Relaxed structures from a DFT study of interstitial H at the Si core of the basal 90° Shockley partial in SiC (P63mc)

They can include metastable forms and reference structures, such as a clean host or a free molecule. Learned potentials proposed many of the starting structures, and made any amorphous part.

The defect in the dipole's cell (C448HSi448, charge +2, net moment 1 μB), relaxed in r2SCAN:
897
Lattice="19.5304 -20.1947 -1.4829 17.7455 20.1947 1.5496 0 0 12.3107" pbc="T T T"
C 7.012 -2.979 -0.084
Si 5.334 -2.253 -0.103
C 19.104 -17.97 -0.031
Si 20.907 -17.344 -0.033
C 20.984 -15.451 -0.009
C 15.688 -15.424 -0.01
Si 17.467 -14.798 -0.006
Si 22.779 -14.827 -0.003
C 17.499 -12.908 0.014
C 22.815 -12.921 0.022
Si 15.738 -12.273 0.016
Si 21.043 -12.286 0.021
Si 26.389 -12.317 0.045
C 10.428 -10.416 0.025
C 15.735 -10.397 0.034
C 21.052 -10.391 0.04
Si 13.963 -9.777 0.034
Si 19.273 -9.76 0.041
Si 24.619 -9.751 0.048
C 8.648 -7.952 0.005
Si 10.42 -7.355 0.038
C 31.813 -5.316 0.03
Si 6.935 -4.852 -0.033
Si 28.178 -4.591 0.035
C 33.734 -2.811 -0.002
C 28.168 -2.605 0.002
Si 31.969 -2.163 -0.012
C 26.399 -10.396 0.051
C 13.94 -7.901 0.052
C 19.25 -7.863 0.06
C 24.615 -7.831 0.062
C 29.973 -7.825 0.051
Si 15.695 -7.258 0.06
Si 21.021 -7.233 0.064
Si 26.398 -7.185 0.064
C 10.412 -5.508 0.062
C 15.644 -5.375 0.084
C 20.968 -5.339 0.085
C 26.383 -5.256 0.076
Si 12.138 -4.818 0.084
Si 17.39 -4.728 0.089
Si 22.734 -4.698 0.091
C 12.084 -2.934 0.132
C 17.276 -2.836 0.112
C 22.621 -2.8 0.12
Si 15.478 -2.219 0.123
Si 20.786 -2.19 0.115
Si 26.227 -2.094 0.119
C 20.574 -0.305 0.136
Si 18.761 0.324 0.127
Si 10.32 -2.407 0.156
C 15.253 -0.334 0.15
Si 13.424 0.279 0.197
Si 24.024 0.378 0.176
C 25.839 -0.223 0.262
C 9.897 -0.574 0.452
C 8.31 -0.558 1.101
C 29.534 -0.196 1.333
C 4.438 -2.876 1.448
Si 7.89 -2.391 1.442
C 2.932 -0.318 1.413
Si 4.762 0.293 1.365
Si 31.411 0.405 1.45
C 4.939 2.184 1.43
Si 6.78 2.767 1.438
Si 18.252 -17.33 1.51
C 23.658 -15.471 1.531
C 18.328 -15.441 1.529
Si 14.837 -14.772 1.532
Si 20.114 -14.811 1.533
Si 7.767 -7.348 1.538
C 7.78 -5.495 1.521
C 30.989 -2.753 1.535
Si 2.716 -2.214 1.452
Si 34.673 -2.188 1.53
Si 29.192 -2.08 1.513
C 34.881 -0.293 1.5
Si 36.692 0.334 1.506
C 31.579 2.28 1.509
Si 33.368 2.888 1.519
Si 28.172 3.025 1.526
C 6.821 4.677 1.494
C 28.179 4.863 1.545
Si 29.95 5.456 1.542
Si 10.43 10.434 1.543
C 15.8 12.31 1.531
C 21.1 12.284 1.534
Si 17.586 12.931 1.528
Si 22.872 12.889 1.535
Si 12.243 12.97 1.529
C 17.645 14.825 1.507
C 22.909 14.764 1.511
Si 14.103 15.481 1.505
Si 19.437 15.452 1.501
C 19.555 17.349 1.47
Si 17.814 17.995 1.473
C 14.856 -12.895 1.552
C 20.151 -12.913 1.555
C 25.489 -12.945 1.577
Si 13.093 -12.268 1.553
Si 18.385 -12.281 1.557
Si 23.713 -12.296 1.567
C 13.087 -10.406 1.569
C 18.388 -10.394 1.576
C 23.725 -10.389 1.583
Si 11.313 -9.804 1.567
Si 16.614 -9.764 1.577
Si 21.942 -9.756 1.583
Si 27.291 -9.752 1.593
C 11.301 -7.946 1.577
C 16.587 -7.875 1.596
C 21.928 -7.851 1.6
C 27.296 -7.82 1.599
Si 13.053 -7.297 1.593
Si 18.351 -7.244 1.602
Si 23.706 -7.215 1.604
Si 29.08 -7.18 1.589
C 13.018 -5.425 1.619
C 18.294 -5.356 1.623
C 23.666 -5.311 1.623
C 29.092 -5.238 1.576
Si 9.542 -4.916 1.602
Si 14.751 -4.752 1.628
Si 20.05 -4.717 1.628
Si 25.445 -4.655 1.625
Si 30.923 -4.667 1.565
C 19.932 -2.822 1.65
C 10.51 2.085 1.648
C 15.936 2.202 1.648
C 21.25 2.23 1.641
C 26.438 2.384 1.628
Si 12.302 2.769 1.646
Si 17.695 2.839 1.637
Si 22.98 2.885 1.637
C 12.236 4.672 1.603
C 17.613 4.727 1.609
C 22.921 4.762 1.607
Si 8.627 5.286 1.561
Si 14.019 5.332 1.602
Si 19.374 5.368 1.604
Si 24.66 5.437 1.594
C 8.636 7.22 1.555
C 13.992 7.24 1.578
C 19.339 7.259 1.581
C 24.643 7.301 1.577
C 29.953 7.319 1.561
Si 12.204 7.863 1.569
Si 17.556 7.881 1.577
Si 22.867 7.898 1.578
Si 28.18 7.926 1.564
C 12.207 9.778 1.55
C 17.55 9.772 1.556
C 22.857 9.767 1.562
Si 15.776 10.407 1.551
Si 21.088 10.399 1.555
Si 26.397 10.383 1.566
C 9.558 -3.087 1.666
C 14.651 -2.86 1.66
C 25.359 -2.745 1.66
Si 12.866 -2.26 1.68
Si 18.12 -2.203 1.652
Si 23.486 -2.165 1.661
C 17.917 -0.317 1.666
C 23.233 -0.28 1.71
Si 16.1 0.309 1.68
Si 21.412 0.341 1.675
C 12.576 -0.378 1.763
Si 26.553 0.557 1.806
Si 10.703 0.186 1.892
Si 7.494 0.207 2.747
C 5.62 -0.36 2.876
Si 28.906 0.568 2.885
C 19.104 -17.97 3.045
Si 20.907 -17.344 3.044
Si 6.935 -4.852 3.045
C 7.012 -2.979 2.994
Si 5.334 -2.253 2.974
C 32.223 -0.263 2.99
Si 2.078 0.321 2.961
Si 34.042 0.352 3.029
C 7.686 2.105 2.968
C 2.242 2.213 2.983
Si 4.059 2.826 2.977
Si 5.932 5.332 3.034
C 14.976 14.842 3.047
C 20.29 14.807 3.045
Si 22.072 15.423 3.041
Si 16.782 15.463 3.042
C 16.895 17.363 3.017
C 20.984 -15.451 3.068
C 15.689 -15.424 3.067
Si 17.468 -14.798 3.072
Si 22.779 -14.827 3.074
C 17.499 -12.907 3.092
C 22.815 -12.921 3.1
Si 15.738 -12.273 3.094
Si 21.043 -12.286 3.099
Si 26.39 -12.317 3.123
C 10.428 -10.417 3.103
C 15.735 -10.397 3.112
C 21.052 -10.391 3.117
C 26.399 -10.397 3.129
Si 13.963 -9.777 3.112
Si 19.273 -9.76 3.118
Si 24.619 -9.751 3.126
C 8.648 -7.952 3.083
C 13.94 -7.901 3.13
C 19.25 -7.864 3.137
C 24.615 -7.832 3.14
C 29.973 -7.825 3.129
Si 10.42 -7.355 3.116
Si 15.695 -7.258 3.138
Si 21.021 -7.233 3.142
Si 26.398 -7.187 3.141
C 10.412 -5.508 3.139
C 31.812 -5.315 3.106
Si 28.181 -4.595 3.116
C 33.732 -2.81 3.074
C 28.173 -2.616 3.087
Si 31.967 -2.157 3.061
C 34.204 2.24 3.054
C 29 2.393 3.057
Si 9.545 2.692 3.139
Si 30.778 2.954 3.058
C 9.528 4.627 3.118
C 14.935 4.71 3.147
C 20.275 4.738 3.147
C 25.549 4.83 3.132
C 30.809 4.816 3.078
Si 11.32 5.296 3.132
Si 16.706 5.355 3.142
Si 22.025 5.387 3.141
Si 27.301 5.473 3.094
C 11.311 7.22 3.11
C 16.671 7.252 3.119
C 21.996 7.268 3.12
C 27.296 7.326 3.102
Si 9.531 7.863 3.094
Si 14.883 7.872 3.114
Si 20.217 7.886 3.117
Si 25.519 7.917 3.112
C 9.537 9.789 3.082
C 14.882 9.773 3.093
C 20.207 9.768 3.098
C 25.511 9.773 3.106
Si 13.105 10.414 3.087
Si 18.437 10.404 3.092
Si 23.737 10.388 3.098
C 13.127 12.329 3.07
C 18.458 12.3 3.07
C 23.739 12.259 3.079
Si 14.921 12.942 3.066
Si 20.235 12.919 3.068
C 15.643 -5.376 3.162
C 20.968 -5.34 3.162
C 26.384 -5.26 3.154
Si 12.138 -4.818 3.162
Si 17.39 -4.728 3.166
Si 22.734 -4.699 3.167
C 12.083 -2.934 3.209
C 17.276 -2.836 3.189
C 22.621 -2.802 3.192
Si 10.32 -2.407 3.234
Si 15.478 -2.219 3.2
Si 20.787 -2.191 3.189
Si 26.249 -2.103 3.198
C 15.253 -0.334 3.228
C 20.574 -0.306 3.205
Si 18.761 0.324 3.2
Si 24.05 0.387 3.25
C 13.244 2.171 3.198
C 18.604 2.215 3.179
C 23.873 2.265 3.182
Si 15.016 2.819 3.182
Si 20.35 2.855 3.173
Si 25.57 2.978 3.176
Si 13.424 0.279 3.275
C 25.927 -0.22 3.355
C 9.896 -0.574 3.53
C 8.309 -0.558 4.178
C 29.623 -0.201 4.42
Si 4.762 0.293 4.443
C 4.438 -2.876 4.526
Si 7.89 -2.391 4.519
Si 2.716 -2.214 4.529
C 2.932 -0.318 4.491
Si 31.433 0.393 4.524
C 4.939 2.184 4.508
Si 6.78 2.767 4.516
C 19.555 17.349 4.548
Si 17.814 17.994 4.55
C 18.009 19.891 4.525
Si 18.254 -17.33 4.587
C 23.658 -15.471 4.609
C 18.33 -15.44 4.607
Si 14.839 -14.771 4.61
Si 20.115 -14.811 4.611
C 14.857 -12.893 4.63
C 20.152 -12.912 4.633
Si 13.093 -12.269 4.632
Si 18.385 -12.281 4.634
Si 23.713 -12.296 4.645
C 13.087 -10.407 4.648
Si 11.313 -9.804 4.645
Si 7.767 -7.348 4.616
C 7.78 -5.495 4.599
Si 30.927 -4.668 4.644
C 30.998 -2.76 4.614
Si 34.674 -2.188 4.606
Si 29.212 -2.072 4.589
C 34.88 -0.292 4.57
Si 36.691 0.334 4.58
C 31.588 2.276 4.585
Si 33.371 2.888 4.596
Si 28.166 3.035 4.619
C 6.821 4.677 4.572
C 28.179 4.871 4.624
Si 8.627 5.286 4.638
Si 29.951 5.459 4.623
C 8.636 7.22 4.632
C 29.954 7.32 4.64
Si 12.204 7.863 4.647
Si 28.18 7.925 4.643
C 12.207 9.778 4.628
C 17.55 9.771 4.634
C 22.857 9.766 4.639
Si 10.43 10.434 4.621
Si 15.776 10.407 4.628
Si 21.088 10.398 4.633
Si 26.397 10.383 4.644
C 15.8 12.31 4.608
C 21.1 12.283 4.612
Si 17.586 12.931 4.605
Si 22.872 12.888 4.613
Si 12.243 12.971 4.606
C 17.645 14.824 4.584
C 22.909 14.764 4.589
Si 14.101 15.482 4.582
Si 19.437 15.451 4.579
C 25.489 -12.945 4.654
C 18.388 -10.394 4.653
C 23.725 -10.389 4.66
Si 16.614 -9.764 4.655
Si 21.942 -9.756 4.66
Si 27.291 -9.752 4.671
C 11.302 -7.946 4.655
C 16.588 -7.875 4.674
C 21.928 -7.851 4.678
C 27.296 -7.819 4.677
Si 13.053 -7.296 4.671
Si 18.351 -7.243 4.679
Si 23.705 -7.215 4.682
Si 29.08 -7.179 4.668
C 13.018 -5.425 4.697
C 18.294 -5.355 4.701
C 23.665 -5.31 4.7
C 29.093 -5.237 4.657
Si 9.542 -4.916 4.68
Si 14.751 -4.752 4.706
Si 20.051 -4.716 4.705
Si 25.444 -4.657 4.7
C 9.557 -3.087 4.744
C 14.651 -2.86 4.737
C 19.933 -2.822 4.726
C 25.355 -2.748 4.729
Si 18.12 -2.202 4.729
Si 23.484 -2.17 4.731
C 17.919 -0.317 4.741
Si 21.406 0.342 4.739
C 10.51 2.085 4.726
C 15.937 2.202 4.725
C 21.248 2.23 4.716
C 26.435 2.391 4.716
Si 12.302 2.769 4.724
Si 17.696 2.839 4.714
Si 22.977 2.886 4.715
C 12.236 4.672 4.681
C 17.613 4.727 4.686
C 22.921 4.762 4.683
Si 14.019 5.332 4.68
Si 19.374 5.368 4.681
Si 24.659 5.436 4.671
C 13.992 7.24 4.655
C 19.339 7.258 4.659
C 24.644 7.3 4.654
Si 17.556 7.881 4.655
Si 22.867 7.898 4.655
Si 12.866 -2.26 4.758
C 12.576 -0.378 4.84
C 23.226 -0.284 4.764
Si 16.101 0.309 4.757
Si 10.704 0.186 4.969
Si 26.635 0.557 4.961
Si 7.493 0.207 5.825
Si 28.842 0.56 5.918
C 5.62 -0.36 5.954
Si 2.077 0.321 6.038
C 7.686 2.105 6.045
C 19.106 -17.969 6.124
Si 20.907 -17.344 6.122
C 20.985 -15.45 6.146
C 15.691 -15.423 6.145
Si 17.469 -14.798 6.149
Si 6.935 -4.851 6.123
C 7.011 -2.979 6.071
Si 5.334 -2.253 6.052
Si 31.976 -2.16 6.138
C 32.25 -0.268 6.063
Si 34.054 0.351 6.105
C 2.242 2.213 6.061
C 34.209 2.239 6.131
C 29.018 2.397 6.127
Si 4.059 2.826 6.055
Si 30.78 2.954 6.131
Si 5.932 5.332 6.112
C 13.127 12.33 6.148
C 18.458 12.3 6.148
Si 14.922 12.942 6.144
Si 20.235 12.919 6.146
C 14.976 14.841 6.124
C 20.29 14.807 6.123
Si 22.072 15.423 6.119
Si 16.782 15.463 6.119
C 16.895 17.363 6.094
Si 22.779 -14.827 6.152
C 17.5 -12.907 6.17
C 22.815 -12.921 6.178
Si 15.739 -12.273 6.171
Si 21.043 -12.286 6.176
Si 26.389 -12.317 6.201
C 10.428 -10.417 6.18
C 15.736 -10.396 6.19
C 21.052 -10.39 6.195
C 26.399 -10.396 6.206
Si 13.963 -9.777 6.19
Si 19.273 -9.76 6.196
Si 24.619 -9.751 6.204
C 8.648 -7.952 6.161
C 13.941 -7.901 6.207
C 19.25 -7.863 6.215
C 24.616 -7.83 6.218
C 29.973 -7.825 6.208
Si 10.42 -7.355 6.193
Si 15.695 -7.258 6.216
Si 21.021 -7.233 6.22
Si 26.399 -7.184 6.219
C 10.412 -5.508 6.217
C 15.644 -5.375 6.24
C 20.968 -5.339 6.239
C 26.383 -5.254 6.232
C 31.814 -5.317 6.185
Si 12.138 -4.818 6.24
Si 17.39 -4.728 6.244
Si 22.734 -4.698 6.245
Si 28.18 -4.586 6.194
C 33.738 -2.813 6.152
C 28.169 -2.591 6.163
Si 9.545 2.692 6.216
Si 25.558 2.983 6.238
C 9.528 4.627 6.196
C 14.935 4.71 6.225
C 20.274 4.738 6.224
C 25.544 4.831 6.214
C 30.814 4.818 6.155
Si 11.32 5.296 6.21
Si 16.706 5.354 6.22
Si 22.024 5.387 6.219
Si 27.299 5.469 6.174
C 11.311 7.22 6.188
C 16.671 7.252 6.197
C 21.996 7.268 6.197
C 27.295 7.323 6.182
Si 9.531 7.863 6.172
Si 14.883 7.872 6.191
Si 20.217 7.886 6.194
Si 25.519 7.916 6.191
C 9.537 9.789 6.16
C 14.882 9.773 6.17
C 20.207 9.768 6.175
C 25.511 9.772 6.183
Si 13.105 10.415 6.164
Si 18.437 10.404 6.169
Si 23.737 10.388 6.176
C 23.739 12.259 6.157
C 12.084 -2.934 6.287
C 17.277 -2.835 6.267
C 22.621 -2.798 6.268
Si 10.32 -2.407 6.311
Si 15.478 -2.219 6.278
Si 20.787 -2.19 6.266
Si 26.217 -2.101 6.274
C 15.254 -0.334 6.305
C 20.578 -0.304 6.28
Si 18.763 0.324 6.276
Si 23.992 0.374 6.319
C 13.245 2.171 6.276
C 18.603 2.215 6.256
C 23.861 2.262 6.26
Si 15.016 2.819 6.259
Si 20.349 2.855 6.251
C 25.79 -0.237 6.401
Si 13.425 0.279 6.352
C 9.896 -0.574 6.607
C 8.31 -0.558 7.256
C 29.641 -0.183 7.486
Si 4.761 0.293 7.521
C 4.437 -2.875 7.603
Si 7.89 -2.391 7.597
Si 2.715 -2.214 7.607
C 2.93 -0.318 7.569
Si 31.453 0.39 7.581
C 4.939 2.184 7.585
Si 6.779 2.767 7.593
C 6.821 4.677 7.649
C 19.555 17.349 7.625
Si 17.814 17.995 7.627
C 18.007 19.891 7.601
Si 18.255 -17.33 7.665
C 23.658 -15.471 7.687
C 18.33 -15.44 7.685
Si 14.84 -14.772 7.687
Si 20.115 -14.81 7.688
C 14.856 -12.895 7.707
C 20.152 -12.912 7.711
C 25.488 -12.945 7.732
Si 13.092 -12.269 7.708
Si 18.385 -12.281 7.712
Si 23.713 -12.296 7.722
C 13.087 -10.407 7.724
C 18.388 -10.393 7.731
C 23.725 -10.389 7.738
Si 11.313 -9.804 7.722
Si 16.614 -9.763 7.732
Si 21.942 -9.756 7.738
Si 27.292 -9.751 7.749
C 11.302 -7.945 7.733
Si 7.767 -7.348 7.693
Si 13.053 -7.296 7.748
Si 29.08 -7.177 7.745
C 7.78 -5.495 7.676
C 29.093 -5.232 7.733
Si 30.928 -4.666 7.721
C 31.001 -2.758 7.69
Si 34.676 -2.188 7.684
Si 29.218 -2.06 7.667
C 34.884 -0.292 7.65
Si 36.692 0.334 7.659
C 31.595 2.277 7.661
Si 33.376 2.889 7.672
Si 28.176 3.009 7.679
C 28.175 4.851 7.704
Si 8.627 5.286 7.716
Si 24.655 5.438 7.749
Si 29.948 5.452 7.698
C 8.636 7.22 7.71
C 13.992 7.24 7.733
C 19.339 7.258 7.737
C 24.642 7.301 7.732
C 29.951 7.316 7.717
Si 12.204 7.863 7.724
Si 17.556 7.881 7.732
Si 22.866 7.899 7.733
Si 28.18 7.926 7.721
C 12.207 9.779 7.706
C 17.55 9.771 7.712
C 22.856 9.767 7.717
Si 10.43 10.435 7.699
Si 15.776 10.407 7.706
Si 21.087 10.399 7.711
Si 26.397 10.383 7.721
C 15.8 12.31 7.686
C 21.1 12.284 7.689
Si 17.586 12.931 7.683
Si 22.872 12.888 7.69
Si 12.244 12.97 7.684
C 17.645 14.824 7.662
C 22.909 14.764 7.667
Si 14.104 15.48 7.66
Si 19.437 15.452 7.656
C 16.588 -7.875 7.752
C 21.928 -7.85 7.756
C 27.296 -7.817 7.755
Si 18.351 -7.243 7.757
Si 23.705 -7.214 7.76
C 13.019 -5.424 7.775
C 18.294 -5.355 7.778
C 23.664 -5.31 7.778
Si 9.542 -4.916 7.757
Si 14.751 -4.752 7.783
Si 20.051 -4.715 7.783
Si 25.441 -4.654 7.781
C 9.557 -3.087 7.822
C 14.651 -2.86 7.815
C 19.934 -2.82 7.804
C 25.347 -2.747 7.813
Si 12.866 -2.26 7.836
Si 18.121 -2.202 7.806
Si 23.475 -2.163 7.814
C 17.92 -0.316 7.819
Si 16.102 0.31 7.834
Si 21.397 0.341 7.828
C 10.51 2.085 7.803
C 15.937 2.202 7.803
C 21.243 2.23 7.795
C 26.431 2.372 7.788
Si 12.302 2.769 7.802
Si 17.696 2.839 7.792
Si 22.971 2.885 7.794
C 12.237 4.672 7.758
C 17.614 4.726 7.764
C 22.918 4.762 7.762
Si 14.019 5.331 7.757
Si 19.374 5.368 7.759
C 12.577 -0.377 7.918
C 23.203 -0.278 7.86
Si 10.704 0.186 8.047
Si 26.354 0.564 7.951
H 27.711 0.13 8.561
Si 7.493 0.207 8.903
C 5.62 -0.36 9.031
C 7.011 -2.979 9.149
Si 5.334 -2.253 9.13
C 32.247 -0.263 9.146
Si 2.076 0.322 9.117
Si 29.092 0.573 9.055
C 7.686 2.105 9.123
C 2.242 2.213 9.139
Si 4.059 2.826 9.133
C 19.104 -17.969 9.203
Si 20.906 -17.344 9.2
C 20.985 -15.451 9.224
C 15.691 -15.423 9.222
Si 17.469 -14.798 9.227
Si 22.779 -14.827 9.23
C 17.499 -12.907 9.247
Si 15.738 -12.273 9.249
C 8.648 -7.952 9.238
Si 6.935 -4.851 9.2
C 33.739 -2.812 9.229
C 28.17 -2.585 9.24
Si 31.977 -2.158 9.216
Si 34.053 0.352 9.184
C 34.211 2.24 9.21
C 29.009 2.382 9.211
Si 30.792 2.957 9.209
C 30.811 4.815 9.233
Si 5.932 5.332 9.189
Si 27.298 5.47 9.249
Si 9.531 7.863 9.249
C 9.537 9.789 9.238
C 14.882 9.773 9.248
Si 13.106 10.414 9.242
Si 18.437 10.404 9.247
C 13.127 12.328 9.225
C 18.458 12.3 9.226
C 23.739 12.259 9.234
Si 14.922 12.942 9.222
Si 20.235 12.919 9.224
C 14.977 14.84 9.202
C 20.29 14.808 9.2
Si 22.071 15.423 9.197
Si 16.782 15.463 9.197
C 16.897 17.363 9.172
C 22.815 -12.921 9.255
Si 21.043 -12.286 9.254
Si 26.389 -12.316 9.278
C 10.428 -10.417 9.258
C 15.736 -10.397 9.267
C 21.052 -10.39 9.273
C 26.399 -10.396 9.284
Si 13.963 -9.777 9.267
Si 19.273 -9.76 9.274
Si 24.619 -9.75 9.281
C 13.941 -7.901 9.285
C 19.25 -7.863 9.293
C 24.616 -7.829 9.295
C 29.973 -7.824 9.284
Si 10.42 -7.355 9.271
Si 15.695 -7.258 9.293
Si 21.021 -7.233 9.297
Si 26.399 -7.183 9.297
C 10.412 -5.508 9.295
C 15.644 -5.375 9.317
C 20.967 -5.339 9.317
C 26.383 -5.253 9.309
C 31.814 -5.318 9.261
Si 12.138 -4.818 9.317
Si 17.39 -4.728 9.322
Si 22.733 -4.697 9.323
Si 28.179 -4.582 9.27
C 17.277 -2.835 9.344
Si 20.785 -2.189 9.347
C 18.602 2.215 9.335
C 23.859 2.263 9.339
Si 9.545 2.692 9.294
Si 15.016 2.819 9.337
Si 20.347 2.855 9.331
Si 25.555 2.982 9.335
C 9.528 4.627 9.273
C 14.935 4.71 9.302
C 20.274 4.738 9.303
C 25.544 4.83 9.287
Si 11.32 5.296 9.287
Si 16.706 5.354 9.298
Si 22.023 5.387 9.298
C 11.311 7.221 9.265
C 16.671 7.252 9.274
C 21.995 7.269 9.275
C 27.294 7.323 9.257
Si 14.884 7.872 9.269
Si 20.217 7.886 9.272
Si 25.518 7.917 9.267
C 20.207 9.768 9.253
C 25.511 9.772 9.261
Si 23.737 10.388 9.253
C 12.084 -2.934 9.365
C 22.618 -2.799 9.35
Si 10.32 -2.407 9.389
Si 15.479 -2.219 9.356
Si 26.214 -2.086 9.353
C 15.255 -0.334 9.383
C 20.57 -0.304 9.365
Si 13.425 0.279 9.43
Si 18.759 0.324 9.358
Si 23.992 0.373 9.427
C 13.245 2.171 9.353
C 25.796 -0.215 9.508
C 9.897 -0.574 9.685
C 8.31 -0.558 10.334
C 2.931 -0.318 10.646
C 29.681 -0.21 10.599
Si 4.761 0.293 10.598
Si 18.253 -17.33 10.745
C 4.437 -2.875 10.681
Si 7.89 -2.391 10.675
Si 2.715 -2.214 10.685
Si 29.22 -2.075 10.745
C 34.874 -0.291 10.735
Si 36.689 0.335 10.74
Si 31.467 0.389 10.691
C 4.939 2.184 10.663
C 31.596 2.275 10.742
Si 6.78 2.767 10.671
C 6.821 4.677 10.727
C 17.645 14.825 10.74
C 22.909 14.764 10.744
Si 14.104 15.48 10.738
Si 19.437 15.452 10.734
C 19.555 17.349 10.704
Si 17.814 17.995 10.706
C 18.005 19.892 10.682
C 23.658 -15.471 10.764
C 18.329 -15.441 10.763
Si 14.837 -14.772 10.764
Si 20.114 -14.811 10.766
C 14.856 -12.894 10.785
C 20.151 -12.913 10.788
C 25.488 -12.945 10.809
Si 13.093 -12.268 10.786
Si 18.385 -12.281 10.79
Si 23.713 -12.296 10.8
C 13.087 -10.406 10.802
C 18.388 -10.394 10.809
C 23.725 -10.389 10.816
Si 11.313 -9.804 10.8
Si 16.614 -9.764 10.81
Si 21.942 -9.756 10.816
Si 27.292 -9.751 10.826
C 11.302 -7.945 10.81
C 16.588 -7.875 10.829
C 21.928 -7.85 10.833
C 27.296 -7.818 10.832
Si 7.767 -7.348 10.771
Si 13.053 -7.296 10.826
Si 18.351 -7.243 10.835
Si 23.705 -7.213 10.837
Si 29.08 -7.178 10.821
C 7.78 -5.495 10.754
C 29.093 -5.235 10.809
Si 9.542 -4.916 10.835
Si 30.929 -4.67 10.797
C 31.004 -2.765 10.767
Si 34.673 -2.189 10.763
Si 33.376 2.889 10.751
Si 28.163 3.03 10.773
C 12.237 4.672 10.836
C 17.613 4.727 10.842
C 22.919 4.763 10.84
C 28.18 4.867 10.776
Si 8.627 5.286 10.794
Si 14.019 5.331 10.835
Si 19.374 5.368 10.838
Si 24.658 5.437 10.827
Si 29.95 5.457 10.777
C 8.636 7.22 10.787
C 13.992 7.24 10.811
C 19.339 7.258 10.815
C 24.643 7.3 10.81
C 29.954 7.319 10.794
Si 12.204 7.863 10.802
Si 17.556 7.881 10.81
Si 22.866 7.898 10.811
Si 28.18 7.925 10.797
C 12.207 9.779 10.783
C 17.55 9.771 10.789
C 22.856 9.766 10.795
Si 10.43 10.435 10.776
Si 15.776 10.407 10.784
Si 21.088 10.399 10.788
Si 26.397 10.383 10.799
C 15.8 12.31 10.764
C 21.1 12.284 10.767
Si 17.586 12.931 10.761
Si 22.871 12.889 10.768
Si 12.244 12.969 10.761
C 13.019 -5.424 10.852
C 18.294 -5.355 10.856
C 23.665 -5.309 10.856
Si 14.751 -4.752 10.861
Si 20.051 -4.716 10.861
Si 25.443 -4.653 10.858
C 9.557 -3.087 10.899
C 14.651 -2.86 10.892
C 19.933 -2.821 10.884
C 25.349 -2.744 10.891
Si 12.866 -2.26 10.913
Si 18.121 -2.202 10.885
Si 23.476 -2.165 10.895
C 17.919 -0.316 10.9
C 23.2 -0.284 10.949
Si 16.101 0.309 10.913
Si 21.397 0.34 10.911
C 10.51 2.085 10.881
C 15.936 2.202 10.881
C 21.244 2.23 10.875
C 26.43 2.395 10.862
Si 12.302 2.769 10.879
Si 17.695 2.839 10.87
Si 22.973 2.886 10.873
C 12.577 -0.377 10.995
Si 10.704 0.186 11.124
Si 26.606 0.553 11.075
Si 7.494 0.207 11.98
Si 28.822 0.557 12.037
C 5.62 -0.36 12.109
C 32.231 -0.268 12.248
Si 2.077 0.321 12.194
C 7.686 2.105 12.201
C 2.242 2.213 12.217
Si 4.059 2.826 12.21
Si 34.048 0.353 12.276
C 34.206 2.24 12.29
C 29.009 2.39 12.28
Si 30.774 2.951 12.283
C 30.812 4.816 12.309
Si 5.932 5.332 12.267
Si 27.3 5.472 12.327
C 11.311 7.221 12.343
C 27.295 7.325 12.335
Si 9.531 7.863 12.327
Si 14.883 7.872 12.347
Si 25.519 7.917 12.346
C 9.537 9.789 12.315
C 14.882 9.773 12.326
C 20.207 9.768 12.331
C 25.511 9.772 12.339
Si 13.105 10.414 12.32
Si 18.437 10.404 12.325
Si 23.737 10.388 12.331
C 13.127 12.329 12.303
C 18.458 12.3 12.303
C 23.739 12.259 12.312
Si 14.922 12.942 12.299
Si 20.235 12.919 12.301
C 14.976 14.841 12.28
C 20.29 14.808 12.278
Si 22.071 15.423 12.274
Si 16.781 15.464 12.275
C 16.895 17.364 12.25
C 13.244 2.171 12.431
C 18.603 2.215 12.414
C 23.866 2.263 12.415
Si 9.545 2.692 12.372
Si 15.016 2.819 12.415
Si 20.349 2.855 12.409
Si 25.562 2.981 12.395
C 9.528 4.627 12.351
C 14.935 4.71 12.38
C 20.274 4.738 12.381
C 25.546 4.832 12.368
Si 11.32 5.296 12.365
Si 16.706 5.355 12.376
Si 22.024 5.387 12.376
C 16.671 7.252 12.352
C 21.996 7.269 12.353
Si 20.217 7.886 12.35
C 18.006 19.891 13.759
